Relaxed structures: P-3m1 ZrS2(0001) on Fm-3m SrTe(100)

9 cells of ZrS2(0001) on 5 of SrTe(100), with [1-100] along [001]; the film is strained by +4.9% and +0.9% in the plane and −1.6% along its normal. The learned potential PET-MAD placed the film on the substrate, for up to three pairs of terminations. DFT then relaxed up to 6 Å on each side of the interface, with the rest of the substrate held and the rest of the film rigid, and the same atoms of each slab alone.

The interface (72 S, 30 Sr, 30 Te and 36 Zr atoms), relaxed in r2SCAN+rVV10:
168
Lattice="4.723 4.723 0 -14.169 9.446 0 0 0 53.76" pbc="T T F"
Te 0.004 0.004 6.922
Te -4.719 4.727 6.922
Te 0.004 4.727 6.922
Te -9.442 9.45 6.922
Te -4.719 9.45 6.922
Sr -2.355 2.364 7.048
Sr -7.078 7.087 7.048
Sr -2.355 7.087 7.048
Sr -11.801 11.81 7.048
Sr -7.078 11.81 7.048
Sr 0.007 0.005 10.264
Te -2.358 2.365 10.307
Te 2.365 2.365 10.307
Sr -4.716 4.728 10.264
Sr 0.007 4.728 10.264
Te -7.081 7.089 10.307
Te -2.358 7.089 10.307
Sr -9.439 9.45 10.264
Sr -4.716 9.45 10.264
Te -7.081 11.812 10.307
Te 0 0 13.614
Sr -2.361 2.361 13.614
Sr 2.361 2.361 13.614
Te -4.723 4.723 13.614
Te 0 4.723 13.614
Sr -7.084 7.085 13.614
Sr -2.362 7.085 13.614
Te -9.446 9.446 13.614
Te -4.723 9.446 13.614
Sr -7.085 11.808 13.614
Sr 0 0 16.953
Te -2.361 2.361 16.953
Te 2.361 2.361 16.953
Sr -4.723 4.723 16.953
Sr 0 4.723 16.953
Te -7.084 7.085 16.953
Te -2.362 7.085 16.953
Sr -9.446 9.446 16.953
Sr -4.723 9.446 16.953
Te -7.085 11.808 16.953
Te 0.005 0.005 20.293
Sr -2.358 2.367 20.287
Sr 2.366 2.366 20.288
Te -4.719 4.727 20.3
Te 0.004 4.727 20.298
Sr -7.08 7.089 20.289
Sr -2.356 7.087 20.286
Te -9.443 9.449 20.303
Te -4.718 9.451 20.291
Sr -7.082 11.811 20.284
Sr 0.003 0.023 23.636
Te -2.363 2.364 23.587
Sr -4.731 4.742 23.65
Sr 0.025 4.716 23.646
Te -7.075 7.095 23.579
Te -2.362 7.078 23.589
Sr -4.702 9.455 23.633
Te -11.798 11.812 23.58
Te -7.094 11.798 23.592
Sr -9.441 9.442 23.651
S 0.483 1.176 26.797
S -2.113 3.825 26.827
S 1.532 4.851 26.797
S -4.76 6.423 26.8
S -1.062 7.505 26.831
S -11.025 8.034 26.836
S -7.381 9.059 26.81
S -3.716 10.096 26.798
S -9.995 11.686 26.816
Zr -0.034 3.293 28.232
Zr 3.645 4.332 28.228
Zr -6.318 4.856 28.234
Zr -2.637 5.915 28.227
Zr 1.023 6.978 28.229
Zr -8.952 7.5 28.236
Zr -5.282 8.532 28.225
Zr -11.556 10.11 28.233
Zr -7.891 11.171 28.225
S -1.585 1.725 29.607
S 2.086 2.782 29.61
S -4.194 4.373 29.615
S -0.52 5.416 29.613
S -6.833 6.976 29.611
S -3.167 8.029 29.606
S -9.436 9.623 29.619
S -5.777 10.649 29.606
S -8.405 13.286 29.607
S 0.543 1.241 32.599
S -2.081 3.865 32.599
S 1.593 4.914 32.599
S -4.704 6.489 32.599
S -1.031 7.538 32.599
S -11.002 8.063 32.599
S -7.328 9.113 32.599
S -3.655 10.162 32.599
S -9.952 11.736 32.599
Zr 0.029 3.353 33.994
Zr 3.702 4.402 33.994
Zr -6.268 4.927 33.994
Zr -2.595 5.976 33.994
Zr 1.078 7.026 33.994
Zr -8.892 7.551 33.994
Zr -5.219 8.6 33.994
Zr -11.516 10.175 33.994
Zr -7.843 11.224 33.994
S -1.538 1.788 35.389
S 2.135 2.838 35.389
S -4.162 4.412 35.389
S -0.489 5.462 35.389
S -6.786 7.036 35.389
S -3.113 8.086 35.389
S -9.41 9.66 35.389
S -5.736 10.71 35.389
S -8.36 13.333 35.389
S 0.543 1.241 38.364
S -2.081 3.865 38.364
S 1.593 4.914 38.364
S -4.704 6.489 38.364
S -1.031 7.538 38.364
S -11.002 8.063 38.364
S -7.328 9.113 38.364
S -3.655 10.162 38.364
S -9.952 11.736 38.364
Zr 0.029 3.353 39.759
Zr 3.702 4.402 39.759
Zr -6.268 4.927 39.759
Zr -2.595 5.976 39.759
Zr 1.078 7.026 39.759
Zr -8.892 7.551 39.759
Zr -5.219 8.6 39.759
Zr -11.516 10.175 39.759
Zr -7.843 11.224 39.759
S -1.538 1.788 41.153
S 2.135 2.838 41.153
S -4.162 4.412 41.153
S -0.489 5.462 41.153
S -6.786 7.036 41.153
S -3.113 8.086 41.153
S -9.41 9.66 41.153
S -5.736 10.71 41.153
S -8.36 13.333 41.153
S 0.578 1.282 44.089
S -2.046 3.906 44.089
S 1.628 4.956 44.089
S -4.67 6.53 44.089
S -0.996 7.58 44.089
S -10.967 8.105 44.089
S -7.294 9.154 44.089
S -3.62 10.204 44.089
S -9.918 11.778 44.089
Zr 0.06 3.386 45.477
Zr 3.734 4.435 45.477
Zr -6.237 4.96 45.477
Zr -2.564 6.01 45.477
Zr 1.11 7.059 45.477
Zr -8.861 7.584 45.477
Zr -5.188 8.634 45.477
Zr -11.485 10.208 45.477
Zr -7.811 11.258 45.477
S -1.505 1.827 46.868
S 2.168 2.877 46.868
S -4.129 4.451 46.868
S -0.455 5.501 46.868
S -6.753 7.075 46.868
S -3.079 8.124 46.868
S -9.377 9.699 46.868
S -5.703 10.748 46.868
S -8.327 13.372 46.868

The strained slab of P-3m1 ZrS2(0001) alone (72 S and 36 Zr atoms), relaxed in r2SCAN+rVV10:
108
Lattice="4.723 4.723 0 -14.169 9.446 0 0 0 33.6" pbc="T T F"
S 0.497 1.202 6.81
S -2.126 3.826 6.809
S 1.546 4.875 6.811
S -4.751 6.45 6.808
S -1.077 7.499 6.81
S -11.048 8.025 6.809
S -7.374 9.074 6.808
S -3.701 10.124 6.809
S -10 11.698 6.809
Zr -0.016 3.307 8.203
Zr 3.659 4.356 8.2
Zr -6.313 4.881 8.2
Zr -2.64 5.93 8.202
Zr 1.035 6.98 8.2
Zr -8.938 7.505 8.201
Zr -5.263 8.554 8.2
Zr -11.562 10.129 8.203
Zr -7.887 11.178 8.195
S -1.58 1.75 9.591
S 2.093 2.799 9.591
S -4.204 4.373 9.592
S -0.531 5.423 9.591
S -6.828 6.998 9.59
S -3.155 8.047 9.59
S -9.451 9.621 9.59
S -5.78 10.672 9.589
S -8.402 13.294 9.591
S 0.529 1.244 12.523
S -2.095 3.868 12.523
S 1.578 4.917 12.523
S -4.719 6.492 12.523
S -1.046 7.541 12.523
S -11.016 8.066 12.523
S -7.343 9.116 12.523
S -3.669 10.165 12.523
S -9.967 11.739 12.523
Zr 0.014 3.356 13.919
Zr 3.688 4.405 13.919
Zr -6.283 4.93 13.919
Zr -2.61 5.979 13.919
Zr 1.064 7.029 13.919
Zr -8.907 7.554 13.919
Zr -5.233 8.603 13.919
Zr -11.531 10.178 13.919
Zr -7.857 11.227 13.919
S -1.553 1.791 15.313
S 2.121 2.841 15.313
S -4.177 4.415 15.313
S -0.503 5.465 15.313
S -6.801 7.039 15.313
S -3.127 8.089 15.313
S -9.425 9.663 15.313
S -5.751 10.713 15.313
S -8.375 13.336 15.313
S 0.529 1.244 18.288
S -2.095 3.868 18.288
S 1.578 4.917 18.288
S -4.719 6.492 18.288
S -1.046 7.541 18.288
S -11.016 8.066 18.288
S -7.343 9.116 18.288
S -3.669 10.165 18.288
S -9.967 11.739 18.288
Zr 0.014 3.356 19.684
Zr 3.688 4.405 19.684
Zr -6.283 4.93 19.684
Zr -2.61 5.979 19.684
Zr 1.064 7.029 19.684
Zr -8.907 7.554 19.684
Zr -5.233 8.603 19.684
Zr -11.531 10.178 19.684
Zr -7.857 11.227 19.684
S -1.553 1.791 21.078
S 2.121 2.841 21.078
S -4.177 4.415 21.078
S -0.503 5.465 21.078
S -6.801 7.039 21.078
S -3.127 8.089 21.078
S -9.425 9.663 21.078
S -5.751 10.713 21.078
S -8.375 13.336 21.078
S 0.563 1.286 24.013
S -2.061 3.909 24.013
S 1.613 4.959 24.013
S -4.684 6.533 24.013
S -1.011 7.583 24.013
S -10.982 8.108 24.013
S -7.308 9.157 24.013
S -3.635 10.207 24.013
S -9.932 11.781 24.013
Zr 0.046 3.389 25.402
Zr 3.719 4.439 25.402
Zr -6.252 4.963 25.402
Zr -2.578 6.013 25.402
Zr 1.095 7.062 25.402
Zr -8.876 7.587 25.402
Zr -5.202 8.637 25.402
Zr -11.499 10.211 25.402
Zr -7.826 11.261 25.402
S -1.52 1.83 26.792
S 2.154 2.88 26.792
S -4.143 4.454 26.792
S -0.47 5.504 26.792
S -6.767 7.078 26.792
S -3.094 8.128 26.792
S -9.391 9.702 26.792
S -5.718 10.752 26.792
S -8.342 13.375 26.792
